Relaxed structures from a DFT study of interstitial Zn at the Frank partial of interstitial type in Si (Fd-3m)

They can include metastable forms and reference structures, such as a clean host or a free molecule. Learned potentials proposed many of the starting structures, and made any amorphous part.

The defect in the dipole's cell (Si624Zn, charge +1, net moment 1 μB), relaxed in r2SCAN:
625
Lattice="20.0514 -20.3168 -0.0005 20.2121 20.3168 -0.0013 0 0 15.3992" pbc="T T T"
Si 25.357 -12.392 0.02
Si 18.646 -9.758 0.018
Si 14.114 -9.165 0.004
Si 20.895 -9.009 0.039
Si 14.13 -6.773 0.043
Si 25.557 6.789 0.044
Si 18.797 9.021 0.038
Si 25.577 9.181 0.004
Si 21.045 9.771 0.017
Si 14.338 12.399 0.015
Si 25.371 -10.048 0.058
Si 27.655 -9.52 0.102
Si 27.651 -7.137 0.118
Si 20.918 -6.658 0.079
Si 29.915 -6.558 0.132
Si 23.197 -5.97 0.1
Si 16.365 -5.899 0.067
Si 23.237 -3.594 0.141
Si 16.377 -3.519 0.118
Si 11.797 -2.812 0.12
Si 18.654 -2.738 0.128
Si 21.03 2.751 0.129
Si 27.892 2.828 0.124
Si 23.308 3.534 0.119
Si 16.448 3.605 0.14
Si 23.324 5.914 0.068
Si 16.492 5.981 0.1
Si 9.776 6.562 0.131
Si 18.771 6.67 0.079
Si 12.04 7.141 0.118
Si 12.038 9.522 0.099
Si 14.321 10.055 0.057
Si 29.935 -4.16 0.18
Si 25.523 -2.883 0.167
Si 18.704 -0.366 0.192
Si 20.978 0.38 0.192
Si 14.162 2.895 0.168
Si 9.757 4.165 0.176
Si 25.516 -0.462 0.285
Si 14.172 0.474 0.28
Si 11.913 -0.295 0.425
Si 27.778 0.31 0.432
Si 8.301 -1.339 1.471
Si 31.391 1.351 1.454
Si 6.013 -1.136 1.595
Si 33.782 -1.103 1.553
Si 33.676 1.157 1.59
Si 19.75 -19.146 1.747
Si 35.875 -1.955 1.725
Si 5.955 1.126 1.653
Si 3.845 1.957 1.736
Si 37.816 1.982 1.729
Si 22.096 18.349 1.727
Si 19.951 19.16 1.741
Si 17.563 -15.993 1.833
Si 6.386 -4.768 1.839
Si 8.503 -3.635 1.839
Si 31.188 3.65 1.844
Si 33.307 4.783 1.836
Si 19.94 15.214 1.849
Si 22.134 16.008 1.832
Si 24.118 -16.061 1.868
Si 19.758 -15.202 1.852
Si 26.441 -13.251 1.944
Si 13.079 -13.206 1.867
Si 19.754 -12.871 1.897
Si 15.263 -12.231 1.887
Si 21.988 -12.143 1.919
Si 15.27 -9.874 1.925
Si 10.807 -9.575 1.891
Si 17.498 -9.018 1.946
Si 10.854 -7.196 1.888
Si 33.344 -4.737 1.872
Si 35.637 -4.252 1.86
Si 6.362 4.74 1.897
Si 28.836 7.212 1.888
Si 22.192 9.032 1.946
Si 28.885 9.592 1.891
Si 24.42 9.889 1.925
Si 17.708 12.153 1.916
Si 24.43 12.246 1.886
Si 19.941 12.883 1.895
Si 26.613 13.223 1.866
Si 13.254 13.254 1.941
Si 28.739 -10.44 2.03
Si 22.008 -9.808 1.961
Si 24.284 -9.181 1.985
Si 31.005 -7.503 2.032
Si 24.304 -6.818 2.021
Si 17.514 -6.657 1.988
Si 26.585 -6.2 2.045
Si 12.975 -6.032 1.971
Si 19.776 -5.882 2.007
Si 12.964 -3.595 2.035
Si 19.804 -3.518 2.049
Si 19.878 3.531 2.05
Si 26.721 3.611 2.036
Si 19.912 5.894 2.007
Si 26.715 6.049 1.972
Si 13.106 6.208 2.047
Si 22.173 6.67 1.988
Si 15.385 6.828 2.022
Si 8.693 7.497 2.041
Si 15.409 9.191 1.985
Si 17.684 9.818 1.96
Si 10.956 10.437 2.028
Si 26.616 -3.792 2.082
Si 28.895 -3.144 2.137
Si 22.09 -2.787 2.066
Si 15.224 -2.736 2.05
Si 22.115 -0.41 2.124
Si 17.566 0.423 2.125
Si 17.591 2.799 2.068
Si 24.461 2.751 2.051
Si 10.79 3.157 2.136
Si 13.069 3.801 2.083
Si 15.301 -0.34 2.177
Si 24.378 0.356 2.174
Si 28.826 -0.706 2.438
Si 10.877 0.719 2.424
Si 8.827 -0.069 3.333
Si 30.894 0.079 3.345
Si 5.039 -1.927 3.542
Si 32.647 -1.579 3.515
Si 34.653 1.942 3.54
Si 2.885 -1.158 3.644
Si 36.809 1.173 3.643
Si 7.154 1.596 3.573
Si 20.762 -18.342 3.676
Si 36.858 -1.139 3.651
Si 2.848 1.155 3.661
Si 34.513 4.233 3.75
Si 18.942 18.354 3.669
Si 20.832 -16 3.773
Si 23.049 -15.262 3.795
Si 16.47 -15.227 3.764
Si 16.43 -12.905 3.808
Si 23.078 -12.948 3.84
Si 18.643 -12.098 3.825
Si 11.953 -10.232 3.817
Si 9.706 -6.541 3.802
Si 5.183 -4.216 3.755
Si 9.726 -4.151 3.787
Si 32.255 -3.877 3.804
Si 7.445 3.882 3.818
Si 29.961 4.166 3.79
Si 29.985 6.559 3.803
Si 32.121 7.72 3.795
Si 27.738 10.248 3.816
Si 21.051 12.111 3.824
Si 27.783 12.613 3.795
Si 23.263 12.92 3.807
Si 16.618 12.956 3.838
Si 23.227 15.241 3.763
Si 16.651 15.27 3.792
Si 18.865 16.012 3.77
Si 25.358 -12.392 3.869
Si 25.37 -10.049 3.908
Si 18.646 -9.758 3.868
Si 14.114 -9.165 3.853
Si 20.894 -9.01 3.889
Si 14.131 -6.773 3.892
Si 20.916 -6.659 3.929
Si 23.195 -5.972 3.949
Si 16.365 -5.899 3.917
Si 23.324 5.914 3.917
Si 16.492 5.981 3.95
Si 18.771 6.67 3.929
Si 25.557 6.789 3.893
Si 18.797 9.02 3.888
Si 25.577 9.181 3.853
Si 21.045 9.771 3.867
Si 14.321 10.057 3.908
Si 14.339 12.401 3.868
Si 27.656 -9.522 3.952
Si 27.649 -7.139 3.967
Si 29.924 -6.593 3.98
Si 29.919 -4.191 4.017
Si 23.227 -3.596 3.988
Si 16.377 -3.519 3.968
Si 25.509 -2.883 4.007
Si 11.797 -2.812 3.97
Si 18.654 -2.737 3.979
Si 18.705 -0.365 4.043
Si 20.98 0.38 4.043
Si 21.031 2.751 3.979
Si 27.886 2.833 3.975
Si 14.162 2.895 4.017
Si 23.308 3.534 3.969
Si 16.448 3.605 3.99
Si 9.757 4.165 4.026
Si 9.775 6.562 3.981
Si 12.04 7.142 3.969
Si 12.038 9.524 3.952
Si 25.501 -0.461 4.126
Si 14.172 0.474 4.129
Si 11.912 -0.295 4.274
Si 27.755 0.312 4.269
Zn 30.882 -1.85 5.301
Si 8.303 -1.339 5.321
Si 31.394 1.371 5.336
Si 6.015 -1.136 5.445
Si 33.797 -1.098 5.487
Si 5.955 1.125 5.503
Si 33.682 1.16 5.451
Si 19.75 -19.146 5.596
Si 35.892 -1.953 5.586
Si 3.846 1.957 5.586
Si 37.816 1.982 5.578
Si 22.092 18.349 5.578
Si 19.945 19.159 5.594
Si 24.119 -16.06 5.717
Si 17.562 -15.993 5.684
Si 19.757 -15.203 5.702
Si 13.082 -13.202 5.717
Si 19.753 -12.872 5.747
Si 15.265 -12.229 5.737
Si 10.807 -9.575 5.741
Si 10.854 -7.195 5.737
Si 6.386 -4.768 5.689
Si 33.334 -4.727 5.744
Si 35.631 -4.248 5.713
Si 8.504 -3.635 5.689
Si 31.193 3.67 5.691
Si 6.363 4.74 5.747
Si 33.314 4.789 5.686
Si 28.836 7.212 5.738
Si 28.885 9.592 5.74
Si 24.431 12.246 5.735
Si 19.941 12.883 5.745
Si 26.613 13.223 5.715
Si 19.939 15.215 5.7
Si 22.133 16.008 5.682
Si 26.441 -13.251 5.794
Si 21.987 -12.145 5.768
Si 15.271 -9.872 5.775
Si 22.005 -9.81 5.811
Si 24.28 -9.187 5.836
Si 17.5 -9.017 5.796
Si 17.515 -6.656 5.838
Si 12.975 -6.032 5.82
Si 26.714 6.052 5.822
Si 22.174 6.67 5.838
Si 22.193 9.032 5.796
Si 15.409 9.191 5.835
Si 17.684 9.818 5.81
Si 24.42 9.889 5.774
Si 17.707 12.153 5.767
Si 13.254 13.26 5.793
Si 28.739 -10.439 5.881
Si 31.005 -7.499 5.898
Si 24.294 -6.825 5.871
Si 26.576 -6.219 5.897
Si 19.777 -5.881 5.857
Si 26.55 -3.813 5.934
Si 12.964 -3.595 5.885
Si 19.806 -3.517 5.9
Si 22.093 -2.786 5.919
Si 15.224 -2.736 5.9
Si 17.591 2.799 5.918
Si 24.461 2.753 5.902
Si 19.878 3.531 5.9
Si 26.719 3.615 5.888
Si 13.069 3.801 5.933
Si 19.912 5.894 5.857
Si 13.106 6.208 5.897
Si 15.386 6.828 5.871
Si 8.693 7.498 5.891
Si 10.955 10.44 5.883
Si 28.833 -3.203 6.021
Si 22.119 -0.409 5.976
Si 15.301 -0.34 6.027
Si 17.566 0.423 5.975
Si 24.385 0.357 6.029
Si 10.791 3.158 5.986
Si 28.742 -0.695 6.294
Si 10.877 0.719 6.274
Si 8.828 -0.069 7.183
Si 30.829 0.129 7.211
Si 5.039 -1.927 7.392
Si 32.529 -1.575 7.376
Si 7.155 1.596 7.423
Si 34.664 1.947 7.396
Si 20.762 -18.341 7.526
Si 2.885 -1.158 7.493
Si 36.86 -1.139 7.516
Si 2.847 1.155 7.51
Si 36.816 1.174 7.495
Si 18.943 18.353 7.528
Si 20.833 -15.999 7.622
Si 23.049 -15.261 7.645
Si 16.469 -15.225 7.616
Si 5.183 -4.217 7.604
Si 9.727 -4.151 7.637
Si 29.967 4.172 7.643
Si 34.512 4.236 7.605
Si 32.122 7.722 7.646
Si 27.784 12.613 7.644
Si 23.228 15.241 7.613
Si 16.647 15.27 7.643
Si 18.863 16.011 7.62
Si 16.431 -12.904 7.658
Si 23.078 -12.948 7.691
Si 25.357 -12.392 7.72
Si 18.643 -12.098 7.676
Si 11.953 -10.231 7.667
Si 18.646 -9.757 7.718
Si 14.114 -9.164 7.703
Si 20.895 -9.009 7.739
Si 14.131 -6.772 7.742
Si 9.706 -6.541 7.652
Si 32.245 -3.87 7.665
Si 7.445 3.882 7.668
Si 29.986 6.563 7.654
Si 25.557 6.79 7.744
Si 18.797 9.02 7.738
Si 25.577 9.182 7.703
Si 21.045 9.771 7.717
Si 27.738 10.249 7.666
Si 21.052 12.111 7.674
Si 14.338 12.401 7.719
Si 23.264 12.92 7.656
Si 16.617 12.957 7.689
Si 25.37 -10.048 7.759
Si 27.655 -9.52 7.803
Si 27.648 -7.137 7.822
Si 20.917 -6.658 7.779
Si 29.915 -6.565 7.837
Si 23.196 -5.97 7.802
Si 16.365 -5.898 7.767
Si 23.228 -3.594 7.844
Si 16.377 -3.518 7.818
Si 11.797 -2.812 7.819
Si 18.655 -2.737 7.829
Si 21.031 2.751 7.829
Si 27.889 2.851 7.826
Si 23.307 3.534 7.82
Si 16.448 3.605 7.84
Si 23.324 5.914 7.767
Si 16.492 5.981 7.799
Si 9.775 6.562 7.831
Si 18.771 6.67 7.779
Si 12.04 7.142 7.819
Si 12.038 9.523 7.805
Si 14.321 10.057 7.757
Si 29.932 -4.168 7.902
Si 25.51 -2.879 7.881
Si 18.706 -0.365 7.892
Si 20.98 0.38 7.893
Si 14.163 2.895 7.867
Si 9.757 4.165 7.876
Si 25.509 -0.456 7.985
Si 14.173 0.474 7.979
Si 11.913 -0.295 8.124
Si 27.759 0.343 8.169
Si 8.303 -1.339 9.17
Si 31.396 1.378 9.21
Si 6.016 -1.136 9.294
Si 33.726 -1.115 9.348
Si 33.678 1.149 9.287
Si 19.753 -19.146 9.447
Si 35.838 -1.95 9.424
Si 5.955 1.126 9.353
Si 3.846 1.957 9.436
Si 37.82 1.983 9.43
Si 22.097 18.348 9.43
Si 19.952 19.16 9.446
Si 17.564 -15.993 9.534
Si 6.387 -4.769 9.539
Si 8.504 -3.635 9.538
Si 33.31 4.792 9.54
Si 19.939 15.213 9.549
Si 22.133 16.007 9.532
Si 24.118 -16.06 9.567
Si 19.758 -15.201 9.552
Si 26.441 -13.251 9.644
Si 13.081 -13.2 9.568
Si 19.754 -12.871 9.597
Si 15.265 -12.228 9.587
Si 21.988 -12.143 9.619
Si 15.271 -9.871 9.625
Si 10.807 -9.574 9.591
Si 17.499 -9.017 9.646
Si 10.854 -7.195 9.587
Si 33.331 -4.729 9.597
Si 35.627 -4.25 9.565
Si 31.189 3.674 9.55
Si 6.362 4.74 9.597
Si 28.836 7.215 9.589
Si 22.193 9.032 9.645
Si 28.885 9.593 9.591
Si 24.421 9.889 9.625
Si 17.707 12.153 9.617
Si 24.431 12.246 9.585
Si 19.941 12.883 9.595
Si 26.614 13.222 9.565
Si 13.249 13.26 9.641
Si 28.738 -10.439 9.731
Si 22.008 -9.808 9.661
Si 24.283 -9.182 9.686
Si 30.999 -7.495 9.746
Si 24.302 -6.818 9.723
Si 17.515 -6.655 9.688
Si 26.582 -6.2 9.749
Si 12.975 -6.031 9.671
Si 19.776 -5.881 9.708
Si 12.964 -3.595 9.735
Si 15.224 -2.736 9.75
Si 26.719 3.619 9.744
Si 19.912 5.894 9.707
Si 26.714 6.055 9.674
Si 13.106 6.208 9.748
Si 22.174 6.67 9.688
Si 15.386 6.828 9.721
Si 8.693 7.498 9.741
Si 15.409 9.192 9.684
Si 17.684 9.818 9.66
Si 10.953 10.442 9.732
Si 26.614 -3.792 9.788
Si 19.805 -3.517 9.751
Si 28.889 -3.144 9.848
Si 22.09 -2.786 9.773
Si 22.117 -0.409 9.827
Si 17.567 0.423 9.825
Si 17.591 2.799 9.768
Si 24.462 2.753 9.752
Si 10.791 3.158 9.835
Si 19.879 3.531 9.75
Si 13.069 3.801 9.783
Si 15.301 -0.34 9.877
Si 24.382 0.357 9.884
Si 28.81 -0.704 10.141
Si 10.877 0.719 10.123
Si 8.827 -0.069 11.033
Si 30.859 0.085 11.048
Si 5.042 -1.927 11.242
Si 34.658 1.938 11.238
Si 32.525 -1.588 11.259
Si 2.889 -1.158 11.344
Si 36.812 1.169 11.341
Si 7.155 1.596 11.273
Si 20.763 -18.341 11.376
Si 36.842 -1.144 11.35
Si 2.849 1.155 11.361
Si 18.93 18.352 11.368
Si 20.833 -15.999 11.473
Si 23.049 -15.261 11.495
Si 16.467 -15.228 11.465
Si 16.43 -12.906 11.508
Si 23.078 -12.948 11.54
Si 18.643 -12.098 11.525
Si 11.953 -10.23 11.518
Si 9.706 -6.541 11.502
Si 5.184 -4.217 11.454
Si 9.727 -4.151 11.487
Si 32.242 -3.873 11.517
Si 7.445 3.882 11.518
Si 29.958 4.176 11.495
Si 34.511 4.229 11.452
Si 29.984 6.564 11.505
Si 32.12 7.722 11.496
Si 27.738 10.248 11.517
Si 21.052 12.111 11.523
Si 27.784 12.613 11.495
Si 23.264 12.919 11.506
Si 16.615 12.958 11.538
Si 23.229 15.241 11.462
Si 16.648 15.271 11.492
Si 18.864 16.011 11.469
Si 25.357 -12.391 11.57
Si 25.37 -10.048 11.608
Si 18.646 -9.758 11.568
Si 14.114 -9.164 11.553
Si 20.895 -9.009 11.589
Si 14.131 -6.772 11.592
Si 20.918 -6.658 11.629
Si 16.365 -5.898 11.617
Si 23.324 5.914 11.618
Si 16.492 5.981 11.649
Si 18.771 6.67 11.628
Si 25.557 6.791 11.596
Si 18.797 9.02 11.587
Si 25.577 9.182 11.554
Si 21.045 9.77 11.567
Si 14.32 10.057 11.606
Si 14.336 12.401 11.567
Si 27.655 -9.519 11.652
Si 27.65 -7.137 11.67
Si 29.914 -6.556 11.683
Si 23.197 -5.97 11.651
Si 29.931 -4.158 11.732
Si 23.237 -3.594 11.692
Si 16.377 -3.518 11.668
Si 25.522 -2.883 11.721
Si 11.797 -2.812 11.669
Si 18.654 -2.737 11.68
Si 18.706 -0.365 11.743
Si 20.981 0.38 11.745
Si 21.031 2.752 11.679
Si 27.891 2.833 11.675
Si 14.163 2.894 11.717
Si 23.308 3.534 11.671
Si 16.448 3.605 11.69
Si 9.757 4.165 11.726
Si 9.775 6.562 11.681
Si 12.039 7.143 11.669
Si 12.037 9.525 11.653
Si 25.513 -0.461 11.833
Si 14.172 0.473 11.829
Si 11.913 -0.295 11.974
Si 27.77 0.314 11.985
Si 8.305 -1.339 13.021
Si 31.39 1.36 13.026
Si 6.017 -1.136 13.145
Si 33.677 1.148 13.139
Si 33.746 -1.114 13.173
Si 5.956 1.125 13.203
Si 19.75 -19.147 13.295
Si 35.852 -1.948 13.279
Si 3.846 1.957 13.286
Si 37.815 1.981 13.277
Si 22.093 18.348 13.274
Si 19.945 19.159 13.287
Si 24.119 -16.06 13.417
Si 17.562 -15.995 13.383
Si 19.757 -15.202 13.402
Si 13.08 -13.206 13.416
Si 19.753 -12.871 13.446
Si 15.263 -12.23 13.437
Si 10.806 -9.574 13.442
Si 10.854 -7.195 13.437
Si 6.387 -4.768 13.389
Si 33.332 -4.734 13.44
Si 35.627 -4.247 13.413
Si 8.504 -3.635 13.388
Si 31.188 3.655 13.391
Si 6.363 4.74 13.446
Si 33.307 4.784 13.386
Si 28.836 7.213 13.441
Si 28.885 9.592 13.442
Si 24.431 12.246 13.436
Si 19.941 12.883 13.443
Si 26.614 13.223 13.415
Si 19.941 15.214 13.398
Si 22.135 16.007 13.381
Si 26.441 -13.251 13.493
Si 21.988 -12.143 13.468
Si 15.271 -9.873 13.475
Si 22.008 -9.808 13.51
Si 24.283 -9.182 13.535
Si 17.499 -9.018 13.496
Si 17.515 -6.656 13.538
Si 12.975 -6.032 13.52
Si 26.715 6.049 13.523
Si 22.174 6.671 13.538
Si 22.193 9.032 13.495
Si 15.409 9.191 13.533
Si 17.684 9.818 13.509
Si 24.42 9.89 13.475
Si 17.707 12.153 13.465
Si 13.251 13.258 13.491
Si 28.738 -10.439 13.58
Si 30.999 -7.492 13.591
Si 24.303 -6.818 13.572
Si 26.583 -6.2 13.597
Si 19.777 -5.881 13.557
Si 26.618 -3.793 13.634
Si 12.964 -3.595 13.585
Si 19.807 -3.518 13.6
Si 22.095 -2.786 13.619
Si 15.223 -2.736 13.6
Si 17.591 2.8 13.618
Si 24.463 2.751 13.602
Si 19.878 3.531 13.6
Si 26.722 3.612 13.589
Si 13.069 3.8 13.632
Si 19.912 5.894 13.557
Si 13.107 6.207 13.596
Si 15.386 6.828 13.57
Si 8.693 7.498 13.591
Si 10.953 10.445 13.581
Si 28.895 -3.147 13.692
Si 22.121 -0.41 13.677
Si 15.3 -0.34 13.727
Si 17.565 0.423 13.674
Si 24.387 0.355 13.731
Si 10.791 3.157 13.685
Si 28.807 -0.708 13.979
Si 10.878 0.719 13.973
Si 8.828 -0.069 14.884
Si 30.86 0.077 14.876
Si 5.039 -1.927 15.09
Si 32.528 -1.593 15.075
Si 7.155 1.596 15.123
Si 34.658 1.943 15.083
Si 20.761 -18.342 15.225
Si 2.884 -1.158 15.19
Si 36.861 -1.142 15.197
Si 2.847 1.155 15.21
Si 36.812 1.17 15.193
Si 18.945 18.352 15.218
Si 20.833 -16 15.321
Si 23.049 -15.261 15.345
Si 16.468 -15.227 15.314
Si 5.184 -4.216 15.304
Si 9.726 -4.15 15.337
Si 29.964 4.164 15.34
Si 34.51 4.233 15.301
Si 32.121 7.719 15.344
Si 27.783 12.614 15.345
Si 23.228 15.241 15.312
Si 16.652 15.269 15.336
Si 18.867 16.01 15.318
Si 16.43 -12.905 15.357
Si 23.078 -12.948 15.39
Si 18.643 -12.098 15.375
Si 11.953 -10.233 15.367
Si 9.706 -6.541 15.352
Si 32.246 -3.874 15.358
Si 7.445 3.881 15.368
Si 29.987 6.557 15.355
Si 27.737 10.249 15.367
Si 21.051 12.111 15.373
Si 23.263 12.92 15.356
Si 16.617 12.956 15.387
